Relaxed structures from a DFT study of gaseous BiI3; name: bismuth triiodide

They can include metastable forms and fragments. An ion may have rearranged or come apart. Learned potentials proposed many of the starting structures.

The neutral form of BiI3 (1 Bi and 3 I atoms, singlet), relaxed in ωB97X-D3(BJ):
4
pbc="F F F"
Bi -0.818 -0.066 -0.574
I 1.417 -1.485 -1.255
I 0.371 2.37 -0.22
I -0.97 -0.82 2.049

The cation of BiI3 (1 Bi and 3 I atoms, charge +1, doublet), relaxed in ωB97X-D3(BJ):
4
pbc="F F F"
Bi -0.97 0.116 -0.732
I 1.291 -1.526 -0.733
I 0.23 2.466 -0.306
I -0.55 -1.057 1.77

The anion of BiI3 (1 Bi and 3 I atoms, charge -1, doublet), relaxed in ωB97X-D3(BJ):
4
pbc="F F F"
Bi -0.292 0.054 -0.329
I 0.396 -2.303 -2.008
I -1.642 2.534 0.596
I 1.538 -0.286 1.741
